Relaxed structures: amorphous SiO2/HfO2 with an oxide layer of 75% Yb and 25% P

Each slab has the added oxide between SiO2 below and HfO2 above. Learned potentials melted, quenched and relaxed it. DFT then relaxed only its middle, for up to 12 steps.

A slab (Hf24O110P2Si24Yb6), relaxed in r2SCAN:
166
Lattice="10.5 0 0 0 10.5 0 0 0 30" pbc="T T F"
O 6.931 1.698 5.484
O 6.355 4.455 5.713
O 7.755 9.486 5.708
O 8.863 3.273 5.832
O 6.727 7.056 5.983
Si 7.271 3.165 6.128
O 9.401 7.14 6.071
Si 6.895 0.259 6.285
O 0.881 2.665 6.321
O 5.298 10.439 6.287
O 4.234 6.1 6.398
Si 8.002 7.991 6.369
Si 5.842 5.8 6.528
O 1.516 6.285 6.536
O 3.029 1.208 6.905
O 3.01 3.944 6.928
Si 10.006 3.238 6.97
Si 2.876 5.554 7.121
Si 10.464 6.344 7.077
Si 2.219 2.569 7.239
O 10.113 4.796 7.415
Si 4.367 0.51 7.491
O 7.133 3.147 7.74
O 7.339 0.576 7.844
O 8.03 8.326 7.954
O 6.109 5.636 8.116
O 9.803 2.257 8.288
O 5.075 1.674 8.393
O 10.271 7.116 8.5
O 4.183 9.731 8.453
Si 6.678 1.872 8.611
O 2.779 5.827 8.721
O 1.797 2.549 8.819
Si 8.895 7.682 9.159
Si 0.444 1.868 9.401
O 5.74 7.969 9.399
Si 6.348 6.488 9.478
O 0.571 0.252 9.677
O 7.949 6.552 9.809
Si 4.425 8.844 9.79
O 6.986 2.155 10.174
Si 2.539 6.318 10.219
O 3.268 7.774 10.22
O 9.308 8.838 10.225
O 5.663 5.775 10.734
O 1.001 6.526 10.748
O 0.163 2.521 10.841
Si 10.465 9.782 10.856
O 4.63 9.833 11.016
O 3.065 5.175 11.26
Si 7.012 2.547 11.743
O 1.014 8.874 11.707
O 9.853 0.307 11.995
Si 9.993 1.951 12.206
Si 0.821 7.292 12.188
O 8.528 2.683 12.274
O 6.258 3.87 12.25
Si 5.907 5.447 12.288
O 6.314 1.344 12.604
O 9.787 7.289 12.763
Yb 4.412 0.023 12.878
Si 2.997 5.299 12.902
O 7.048 6.411 12.955
O 1.923 6.539 13.146
O 4.586 5.773 13.194
O 0.26 2.369 13.526
O 2.675 3.938 13.693
Si 8.572 6.591 13.685
O 3.811 8.803 13.986
O 6.136 9.895 14.048
Si 6.878 0.826 14.132
O 2.7 0.59 14.167
O 8.461 0.816 14.212
O 9.071 5.175 14.155
O 1.125 8.914 14.565
Yb 9.65 9.516 14.562
O 8.191 7.829 14.688
Yb 5.684 7.895 14.815
Si 2.576 9.529 14.843
Hf 1.925 2.477 14.918
Yb 9.07 3.25 14.993
O 6.228 1.896 15.135
O 0.422 0.841 15.761
O 0.58 3.614 15.907
O 4.173 6.613 15.938
O 3.448 2.493 16.21
O 7.601 4.245 16.283
O 3.064 9.518 16.381
O 9.066 9.995 16.645
O 8.841 1.959 16.706
O 6.025 8.743 16.663
Hf 5.33 2.503 16.807
P 9.855 0.87 16.868
O 5.039 4.551 17.131
P 4.252 5.834 17.234
O 5.298 0.568 17.614
Yb 0.829 4.652 17.733
Hf 8.153 5.269 17.788
O 10.001 6.233 17.791
Hf 4.285 9.074 17.842
O 2.86 5.498 17.888
Hf 7.597 9.217 18.047
O 4.907 6.82 18.25
O 10.486 0.944 18.251
O 7.652 7.247 18.258
O 6.043 2.633 18.745
O 9.424 3.936 18.663
O 2.744 8.029 18.899
O 9.382 9.136 19.11
O 6.001 8.992 19.319
O 7.706 0.396 19.415
O 7.002 5.165 19.455
O 3.836 10.29 19.523
Hf 5.672 0.746 19.605
Yb 9.843 7.293 19.725
O 1.086 4.933 19.936
Hf 6.173 6.971 19.972
Hf 9.757 0.429 20.07
Hf 2.833 6.11 20.055
O 4.508 5.047 20.299
Hf 6.01 3.702 20.432
Hf 2.57 9.171 20.548
O 0.388 2.192 20.65
Hf 9.883 3.817 20.558
O 0.863 9.992 20.57
O 4.773 2.105 20.82
O 7.966 7.306 20.825
O 1.258 7.387 20.806
O 4.279 7.54 20.843
O 8.003 2.914 20.859
O 2.7 0.669 22.393
O 6.202 0.67 22.392
O 9.698 0.664 22.39
O 2.694 5.918 22.39
O 6.2 5.92 22.388
O 9.703 5.913 22.388
O 2.7 3.195 22.581
O 6.199 3.196 22.579
O 9.7 3.189 22.584
O 2.7 8.444 22.582
O 6.199 8.446 22.579
O 9.701 8.441 22.581
Hf 0.95 2.076 22.873
Hf 4.449 2.079 22.874
Hf 7.949 2.076 22.875
Hf 0.949 7.324 22.875
Hf 4.448 7.33 22.871
Hf 7.949 7.328 22.869
Hf 2.699 4.662 23.972
Hf 6.2 4.663 23.97
Hf 9.7 4.661 23.973
Hf 2.7 9.911 23.974
Hf 6.201 9.912 23.973
Hf 9.7 9.91 23.973
O 0.947 0.701 24.345
O 4.45 0.704 24.344
O 7.95 0.703 24.349
O 0.947 5.952 24.349
O 4.448 5.954 24.34
O 7.949 5.955 24.341
O 0.951 3.511 24.399
O 4.45 3.513 24.399
O 7.947 3.514 24.399
O 0.95 8.761 24.401
O 4.451 8.762 24.401
O 7.949 8.762 24.396

A slab (Hf24O110P2Si24Yb6), relaxed in r2SCAN:
166
Lattice="10.5 0 0 0 10.5 0 0 0 30" pbc="T T F"
O 0.493 5.216 5.404
O 2.573 7.153 5.591
O 10.473 7.84 5.846
O 10.097 2.412 6.007
Si 1.056 6.641 6.029
O 5.292 7.533 6.111
O 3.752 9.564 6.144
O 7.954 8.522 6.257
Si 0.107 3.94 6.396
Si 3.743 7.962 6.444
O 7.368 5.939 6.471
O 5.491 1.182 6.61
Si 6.806 7.455 6.727
O 10.063 10.273 6.734
Si 9.496 8.738 6.799
O 2.925 1.389 6.882
Si 4.159 0.345 7.036
O 8.011 1.134 7.144
Si 9.605 1.288 7.115
O 1.523 3.655 7.1
O 6.892 3.44 7.264
O 9.396 4.462 7.333
Si 6.64 1.864 7.541
Si 7.82 4.749 7.497
O 1.114 6.364 7.621
Si 2.595 2.684 7.773
O 3.295 7.754 8.008
O 3.906 3.559 8.092
O 6.683 7.696 8.339
O 9.544 8.254 8.36
O 10.08 1.79 8.609
O 5.128 5.672 8.56
O 4.412 10.347 8.572
Si 2.109 6.927 8.753
O 7.615 5.301 9.015
O 6.284 1.548 9.106
O 2.072 2.208 9.209
Si 4.027 4.717 9.213
Si 6.416 6.373 9.223
O 2.719 5.633 9.495
Si 5.536 0.22 9.737
Si 0.69 1.454 9.731
Si 10.361 8.774 9.698
O 1.194 7.819 9.786
O 0.494 10.304 9.867
O 6.791 9.679 10.049
O 4.446 4.18 10.662
O 6.672 7.051 10.692
O 9.125 8.529 10.758
Si 7.479 8.492 10.887
O 4.775 0.296 11.134
O 0.448 2.234 11.123
O 6.06 2.67 12.104
Si 4.863 3.705 12.148
Si 10.361 3.069 12.373
O 0.021 4.74 12.368
O 7.272 8.694 12.514
O 8.828 2.74 12.642
Yb 5.215 1.016 12.958
O 3.714 2.859 12.987
O 5.157 5.082 13.004
O 9.039 6.825 13.382
Si 10.207 5.694 13.65
Si 7.756 7.743 13.722
O 0.587 2.619 13.788
O 1.114 6.358 14.164
O 3.542 0.324 14.288
Si 5.193 5.946 14.336
O 6.484 6.936 14.342
Yb 2.475 2.28 14.602
O 6.687 3.269 14.64
O 3.778 6.656 14.58
O 6.655 0.355 14.735
Yb 8.747 2.827 14.656
O 9.658 4.827 14.925
O 8.252 8.835 14.878
O 2.167 8.545 15.099
Si 2.279 6.938 15.155
O 9.071 0.654 15.431
Si 2.732 10 15.433
P 7.854 10.214 15.455
O 1.426 0.465 15.643
O 4.518 2.575 15.745
O 5.331 4.994 15.725
P 5.752 3.51 15.788
O 1.54 2.994 16.566
O 2.033 6.283 16.616
Yb 0.329 4.758 16.82
O 3.631 10.057 16.789
Yb 5.47 0.845 16.942
Hf 0.223 1.411 16.933
O 9.37 2.946 16.894
O 7.364 9.998 16.886
O 6.437 3.02 17.068
O 9.517 0.775 18.407
O 9.353 5.04 18.443
O 1.506 1.129 18.538
O 4.194 1.251 18.574
O 4.035 4.849 18.595
O 4.06 8.178 18.644
O 6.873 1.196 18.706
Hf 7.984 3.187 18.677
O 1.443 4.806 18.701
O 9.314 8.209 18.672
O 1.586 8.324 18.697
O 6.9 4.891 18.782
O 6.823 8.198 18.796
Yb 2.845 3.045 18.858
Hf 2.853 6.511 18.91
Hf 2.953 9.898 18.904
Hf 8.102 9.882 19.037
Hf 8.111 6.58 19.167
O 9.561 2.949 19.962
Hf 0.214 1.168 20.196
Hf 5.488 1.319 20.237
Hf 0.162 4.731 20.216
Hf 5.385 4.766 20.177
Hf 5.405 8.218 20.222
Hf 0.234 8.257 20.184
O 4.357 3.016 20.415
O 4.34 10.013 20.369
O 6.891 3.01 20.547
O 4.278 6.495 20.453
O 9.559 6.486 20.55
O 9.554 9.978 20.515
O 1.509 2.96 20.629
O 1.597 6.509 20.595
O 1.622 10.052 20.607
O 6.81 6.523 20.717
O 6.851 10.01 20.663
O 0.444 1.256 22.301
O 5.693 1.259 22.305
O 0.445 4.757 22.297
O 5.693 4.763 22.307
O 0.442 8.256 22.298
O 5.693 8.259 22.308
O 2.973 1.255 22.504
O 8.223 1.255 22.491
O 2.974 4.754 22.501
O 8.224 4.755 22.492
O 2.974 8.257 22.503
O 8.22 8.253 22.499
Hf 1.861 3.005 22.786
Hf 7.108 3.005 22.782
Hf 1.861 6.505 22.783
Hf 7.106 6.503 22.79
Hf 1.86 10.005 22.786
Hf 7.108 10.005 22.785
Hf 4.447 1.255 23.892
Hf 9.694 1.253 23.883
Hf 4.446 4.755 23.893
Hf 9.696 4.753 23.882
Hf 4.446 8.255 23.894
Hf 9.697 8.252 23.884
O 0.492 3.008 24.257
O 3.301 3.006 24.318
O 5.743 3.008 24.259
O 8.55 3.003 24.306
O 0.492 6.503 24.254
O 3.3 6.506 24.314
O 5.743 6.506 24.269
O 8.551 6.501 24.312
O 0.493 10.001 24.257
O 3.302 10.006 24.317
O 5.745 10.008 24.263
O 8.552 10.006 24.307

A slab (Hf24O110P2Si24Yb6), relaxed in r2SCAN:
166
Lattice="10.5 0 0 0 10.5 0 0 0 29" pbc="T T F"
O 1.396 0.926 5.078
O 4.021 1.155 5.12
O 2.792 8.955 5.125
O 6.609 2.054 5.273
O 0.823 3.657 5.383
Si 2.76 0.124 5.538
O 9.337 1.757 5.525
O 4.731 3.863 5.648
O 4.261 6.503 5.575
Si 0.438 2.083 5.768
Si 5.057 2.26 5.806
O 1.676 6.366 5.972
Si 2.963 7.455 5.956
O 9.622 5.495 6.185
Si 7.914 2.068 6.278
Si 0.707 5.04 6.322
Si 5.08 5.308 6.373
O 6.716 5.609 6.386
O 8.079 3.522 6.983
Si 8.201 5.135 6.955
O 2.84 0.066 7.157
O 0.707 1.94 7.35
O 5.08 1.998 7.419
O 3.342 8.028 7.433
O 7.493 1.018 7.469
O 5.368 9.921 7.732
O 1.086 4.467 7.834
O 4.499 5.243 7.902
Si 3.788 9.513 7.926
Si 6.01 0.874 8.148
O 8.447 5.785 8.412
Si 0.792 3.009 8.553
O 9.766 2.869 9.173
Si 4.449 5.732 9.44
O 3.318 9.438 9.484
O 2.863 5.847 9.65
O 5.912 1.069 9.732
Si 9.16 6.548 9.666
O 9.237 8.188 9.692
O 1.801 2.795 9.794
O 0.217 6.157 9.808
O 5.325 7.094 9.796
O 9.074 0.347 10.038
Si 9.256 1.943 10.407
O 5.018 4.663 10.478
Si 1.611 6.082 10.616
O 7.036 9.025 10.58
Si 8.657 9.373 10.65
O 8.262 6.04 10.891
O 7.79 2.371 10.956
Si 5.867 8.005 11.045
Si 2.996 8.891 10.981
Si 6.365 1.636 11.181
O 2.019 7.576 11.206
Si 1.34 3.079 11.357
O 10.4 2.285 11.527
O 1.372 4.734 11.566
O 4.521 8.726 11.632
O 5.174 2.578 11.779
O 2.315 10.084 11.815
Si 5.162 4.222 12.046
O 9.156 9.492 12.203
O 6.301 0.494 12.326
Si 7.642 5.909 12.373
O 6.477 7.193 12.375
O 2.314 2.437 12.452
O 6.669 4.633 12.496
Yb 3.841 0.942 12.899
O 4.056 4.665 13.072
Yb 0.875 9.783 13.42
O 8.733 6.044 13.486
Yb 7.964 0.172 13.609
O 8.244 2.258 13.856
O 0.839 7.845 14.172
O 10.105 0.829 14.327
O 0.003 3.439 14.347
Yb 2.52 3.676 14.304
O 3.567 7.511 14.266
O 2.589 10.468 14.44
O 4.068 2.135 14.55
Yb 5.563 7.409 14.577
P 9.54 2.29 14.683
O 1.795 5.603 14.869
Si 2.16 7.209 14.942
O 6.876 9.391 14.917
Yb 10.139 5.786 15.014
O 6.597 6.093 15.714
O 5.351 0.432 16.134
Hf 3.315 0.972 16.052
O 2.021 2.526 16.143
O 8.964 7.453 16.118
O 9.154 2.255 16.153
P 6.13 9.656 16.297
O 1.986 7.707 16.471
O 5.291 8.429 16.469
O 8.863 4.938 16.568
Si 7.891 6.256 16.624
O 7.214 9.832 17.408
O 0.833 4.92 17.64
O 3.011 10.07 17.638
O 3.829 1.941 17.831
O 6.969 1.98 17.878
Hf 8.651 3.174 17.925
O 3.747 4.49 17.948
O 0.044 9.998 17.872
O 6.889 4.471 18.016
Hf 8.956 8.693 17.954
Hf 1.966 3.269 18.052
O 7.71 6.984 18.119
Hf 1.663 8.617 18.178
O 0.067 2.538 18.299
Hf 5.359 3.146 18.38
O 10.342 7.52 18.669
Hf 0.338 5.694 19.334
O 2.164 7.017 19.294
Hf 3.646 0.488 19.422
Hf 6.986 0.543 19.432
Hf 0.143 0.872 19.45
O 5.287 6.891 19.372
O 1.989 1.756 19.544
Hf 3.69 5.801 19.476
Hf 6.884 5.789 19.503
O 8.737 1.665 19.586
O 8.965 4.712 19.659
O 5.341 1.775 19.824
O 8.571 9.53 19.758
O 1.909 4.459 19.935
O 1.858 9.742 19.929
O 5.335 9.8 19.857
O 5.346 4.409 19.991
O 0.1 0.37 21.542
O 3.609 0.37 21.544
O 7.099 0.371 21.545
O 0.104 5.621 21.542
O 3.607 5.619 21.543
O 7.101 5.621 21.543
O 0.104 3.09 21.731
O 3.606 3.089 21.733
O 7.108 3.091 21.735
O 0.1 8.341 21.745
O 3.603 8.341 21.742
O 7.098 8.339 21.744
Hf 1.855 4.204 22.02
Hf 5.356 4.207 22.02
Hf 8.855 4.205 22.021
Hf 1.851 9.452 22.026
Hf 5.351 9.457 22.031
Hf 8.848 9.453 22.028
Hf 0.102 1.617 23.125
Hf 3.604 1.618 23.127
Hf 7.104 1.619 23.129
Hf 0.1 6.864 23.131
Hf 3.602 6.865 23.131
Hf 7.098 6.865 23.132
O 1.852 0.318 23.498
O 5.352 0.322 23.508
O 8.849 0.319 23.501
O 1.853 2.76 23.544
O 5.354 2.765 23.546
O 1.851 5.565 23.498
O 5.353 5.567 23.502
O 8.852 5.567 23.5
O 8.856 2.763 23.551
O 1.851 8.008 23.554
O 5.349 8.012 23.56
O 8.848 8.009 23.556

A slab (Hf24O110P2Si24Yb6), relaxed in r2SCAN:
166
Lattice="10.5 0 0 0 10.5 0 0 0 29" pbc="T T F"
O 1.267 0.123 5.033
O 0.49 7.967 5.138
O 6.557 0.323 5.228
O 2.345 2.781 5.205
O 3.813 0.568 5.345
O 9.202 10.196 5.274
O 9.549 5.747 5.526
O 5.148 8.707 5.634
Si 0.176 9.542 5.606
Si 2.338 1.19 5.663
O 1.743 5.409 5.691
O 7.135 4.186 5.851
O 4.388 4.452 5.918
Si 0.481 6.482 5.924
O 7.004 6.656 5.947
Si 5.132 10.328 5.891
Si 2.765 4.144 6.061
Si 8.097 5.47 6.227
Si 7.849 10.387 6.159
Si 6.256 7.944 6.566
Si 5.749 4.013 6.742
O 7.51 8.94 6.83
O 1.971 1.234 7.246
O 0.181 9.492 7.22
O 5.652 2.505 7.296
O 7.8 0.941 7.42
O 5.297 0.058 7.516
O 0.517 6.892 7.498
O 2.685 3.723 7.631
O 8.501 5.274 7.802
O 5.387 7.601 7.896
Si 6.307 1.23 8.068
O 5.978 4.854 8.132
Si 0.326 8.301 8.288
Si 2.272 2.344 8.376
Si 7.387 5.04 8.924
O 0.854 2.666 9.207
O 9.467 8.245 9.161
O 1.623 8.549 9.229
Si 5.664 7.29 9.488
O 6.389 1.362 9.648
O 3.291 1.869 9.556
O 7.955 3.86 9.776
O 7.001 6.375 9.761
O 4.403 6.597 10.3
O 6.103 8.577 10.389
Si 0.384 2.624 10.754
Si 9.384 8.172 10.756
Si 1.815 8.911 10.797
Yb 7.397 2.448 11.035
O 2.74 10.203 10.98
Si 3.036 1.307 11.082
O 9.523 1.75 11.075
O 9.315 6.619 11.206
O 0.222 9.039 11.276
O 0.23 4.082 11.519
O 8.303 9.092 11.526
O 1.587 1.903 11.581
O 2.425 7.691 11.633
Si 3.868 6.967 11.816
Si 6.48 8.407 11.99
O 4.15 1.723 12.169
O 7.558 4.503 12.313
Si 8.322 5.949 12.324
Yb 9.56 0.134 12.522
O 4.965 7.893 12.521
O 7.301 7.138 12.722
O 3.527 5.728 12.834
O 6.404 9.853 12.779
Si 0.084 4.306 13.116
O 7.46 1.538 13.151
O 0.795 10.201 13.448
O 9.492 5.513 13.485
P 6.873 0.282 13.89
O 9.961 2.996 13.853
O 1.45 4.579 13.965
Yb 4.248 2.033 14.236
Si 2.875 5.378 14.287
Yb 7.821 3.803 14.369
O 8.163 10.19 14.531
Si 1.504 0.078 14.809
O 5.707 0.506 14.791
O 2.233 1.561 14.774
O 6.026 3.007 15.016
O 3.784 4.234 15.02
O 2.666 9.563 15.241
O 2.608 6.58 15.325
O 6.957 5.41 15.546
Yb 0.676 2.691 15.719
O 0.234 0.337 15.861
O 8.924 7.841 15.98
O 8.87 3.1 16.193
O 5.154 7.886 16.322
Hf 5.31 4.112 16.468
Hf 3.216 8.187 16.456
Hf 9.027 9.778 16.49
Hf 6.945 7.057 16.687
O 0.623 4.462 16.854
Yb 10.331 6.44 17.014
O 7.998 0.98 17.071
P 8.247 2.426 17.41
O 4.177 2.788 17.397
O 1.213 7.981 17.409
O 1.504 2.181 17.795
O 6.863 3.028 17.787
O 5.653 5.687 17.774
O 7.504 8.977 17.768
O 8.335 6.246 17.996
O 3.17 9.391 18.14
O 9.841 10.088 18.381
O 9.165 2.663 18.619
Hf 0.481 3.655 18.712
Hf 3.114 2.208 19.028
O 0.057 5.545 19.069
Hf 1.111 9.181 19.062
Hf 8.273 9.412 19.512
O 4.752 0.964 19.57
Hf 6.152 2.352 19.701
Hf 5.477 5.673 19.747
O 4.773 7.552 19.718
O 4.704 3.8 19.751
O 9.871 8.047 19.75
O 2.047 3.695 19.92
Hf 8.931 6.25 19.875
Hf 3.986 9.318 19.935
O 2.196 0.417 20.01
O 7.395 0.706 20.134
O 7.261 4.532 20.155
O 7.403 7.625 20.203
O 2.256 8.083 20.218
O 0.637 2.462 21.778
O 5.883 2.468 21.783
O 0.629 5.966 21.782
O 5.881 5.962 21.768
O 0.63 9.457 21.784
O 5.884 9.458 21.777
O 3.161 2.46 21.977
O 8.41 2.465 21.971
O 3.155 5.962 21.97
O 8.408 5.965 21.981
O 3.158 9.46 21.971
O 8.409 9.465 21.984
Hf 2.046 0.711 22.263
Hf 7.297 0.715 22.267
Hf 2.045 4.211 22.261
Hf 7.294 4.215 22.262
Hf 2.04 7.712 22.265
Hf 7.296 7.713 22.262
Hf 4.629 2.462 23.366
Hf 9.881 2.464 23.36
Hf 4.631 5.961 23.353
Hf 9.879 5.963 23.369
Hf 4.63 9.459 23.359
Hf 9.881 9.463 23.371
O 0.674 0.713 23.734
O 5.923 0.711 23.735
O 0.674 4.215 23.733
O 5.923 4.218 23.734
O 0.673 7.714 23.743
O 5.922 7.708 23.73
O 3.483 0.71 23.79
O 8.734 0.72 23.795
O 3.483 4.213 23.787
O 8.732 4.212 23.791
O 3.482 7.711 23.786
O 8.731 7.714 23.796

A slab (Hf24O110P2Si24Yb6), relaxed in r2SCAN:
166
Lattice="10.5 0 0 0 10.5 0 0 0 30" pbc="T T F"
O 7.506 3.908 5.412
O 5.923 6.235 5.602
O 10.264 2.8 5.689
Si 8.931 3.667 6.198
O 4.933 3.802 6.245
Si 6.281 4.722 6.173
O 3.517 6.931 6.231
O 5.306 8.948 6.244
O 1.143 0.468 6.32
O 2.437 2.69 6.326
O 4.754 1.205 6.537
O 9.44 5.187 6.508
Si 5.055 7.336 6.467
Si 0.943 2.064 6.605
O 1.452 8.335 6.726
Si 3.985 2.627 6.874
O 1.377 5.684 7.051
Si 2.263 7.018 7.234
Si 4.836 10.209 7.202
Si 1.723 9.815 7.304
O 8.547 2.899 7.581
O 3.308 9.922 7.63
O 6.855 5.044 7.663
Si 10.419 5.594 7.729
O 5.298 7.05 8.055
O 0.447 2.175 8.175
O 3.798 2.827 8.479
O 10.167 6.987 8.506
O 5.816 10.239 8.508
Si 6.586 6.3 8.647
O 7.691 7.498 8.712
O 1.031 9.946 8.726
Si 9.658 3 8.76
O 2.628 7.058 8.814
O 10.247 4.505 8.912
Si 9.064 7.53 9.536
Si 3.733 2.434 10.029
Si 5.591 0.037 10.139
O 9.322 2.304 10.119
O 9.369 9.06 10.106
O 4.198 0.888 10.227
O 6.368 5.936 10.202
Si 0.518 9.453 10.16
Si 2.319 7.021 10.388
O 2.232 2.826 10.548
O 1.066 8.008 10.624
O 6.92 0.671 10.78
O 1.947 5.505 10.787
O 8.865 6.571 10.814
O 4.697 3.349 10.974
O 5.469 9.23 11.239
O 0.834 0.021 11.287
Si 7.567 5.686 11.275
O 3.518 7.569 11.281
O 7.71 4.138 11.445
Si 1.841 4.08 11.5
Yb 9.119 2.821 12.026
Yb 7.802 9.87 12.083
O 0.46 3.858 12.305
Si 4.295 8.575 12.282
Si 4.493 3.39 12.592
O 9.301 0.747 12.657
Si 0.383 0.24 12.845
O 2.935 4.019 12.78
O 7.33 6.267 12.784
O 3.484 9.665 13.098
O 4.582 1.985 13.297
O 5.471 4.458 13.264
O 4.974 7.572 13.395
O 1.311 1.354 13.531
O 0.237 9.324 13.605
Si 6.799 5.138 13.824
O 6.991 10.061 13.994
O 7.951 4.035 14.213
Yb 1.383 3.472 14.363
O 1.269 6.544 14.43
Yb 3.573 0.73 14.54
Si 4.936 7.076 14.929
O 6.266 6.033 15.092
O 7.58 1.648 15.21
O 3.611 6.172 15.222
O 10 2.753 15.254
Hf 0.386 8.366 15.335
P 6.918 0.231 15.379
Si 8.405 3.035 15.464
O 2.465 2.246 15.6
O 9.209 7.573 15.619
P 2.127 6.242 15.674
O 5.46 0.425 15.773
O 5.276 8.132 16.049
O 1.762 4.862 16.247
O 7.782 9.921 16.352
O 1.058 9.978 16.414
Yb 7.336 7.529 16.494
O 1.837 7.425 16.591
Yb 0.84 1.586 16.741
O 8.016 3.721 16.83
O 7.319 6.053 18.093
O 2.601 1.002 18.165
O 10.47 3.279 18.181
O 10.292 5.865 18.349
O 6.829 8.56 18.326
O 10.133 8.656 18.338
O 10.138 0.672 18.36
O 3.118 5.83 18.396
O 3.33 8.877 18.39
O 6.735 0.603 18.504
Hf 8.7 4.611 18.48
Hf 1.501 4.765 18.626
Hf 1.472 9.7 18.575
Hf 5.14 9.674 18.64
Hf 8.48 9.833 18.76
O 4.931 2.889 19.584
O 8.338 3.032 19.709
Hf 3.365 7.139 19.829
Hf 3.246 1.861 19.865
Hf 6.604 1.951 19.923
Hf 10.262 1.966 19.871
O 1.713 3.135 19.886
Hf 6.751 6.992 19.859
Hf 10.216 7.242 19.884
O 1.515 8.232 19.993
O 5.11 8.299 20.039
O 8.454 8.323 20.16
O 4.866 0.426 20.27
O 1.389 0.505 20.321
O 8.518 5.719 20.318
O 1.398 5.766 20.347
O 8.572 0.571 20.364
O 5.07 5.871 20.355
O 3.236 1.667 21.975
O 6.737 1.671 21.975
O 10.237 1.666 21.977
O 3.235 6.914 21.959
O 6.733 6.918 21.959
O 10.239 6.915 21.963
O 3.236 4.385 22.16
O 6.738 4.389 22.162
O 10.24 4.385 22.158
O 3.236 9.64 22.167
O 6.738 9.643 22.17
O 10.236 9.639 22.166
Hf 1.489 5.502 22.441
Hf 4.986 5.501 22.441
Hf 8.49 5.501 22.439
Hf 1.486 0.254 22.458
Hf 4.987 0.253 22.457
Hf 8.488 0.255 22.46
Hf 3.235 8.16 23.549
Hf 6.736 8.161 23.549
Hf 10.236 8.163 23.55
Hf 3.237 2.917 23.558
Hf 6.738 2.919 23.557
Hf 10.239 2.919 23.557
O 1.49 1.62 23.934
O 4.988 1.619 23.933
O 8.488 1.621 23.934
O 1.49 6.865 23.918
O 4.985 6.864 23.916
O 8.485 6.867 23.912
O 1.487 4.064 23.976
O 4.986 4.062 23.974
O 8.49 4.064 23.972
O 1.484 9.307 23.98
O 4.985 9.305 23.978
O 8.487 9.307 23.982
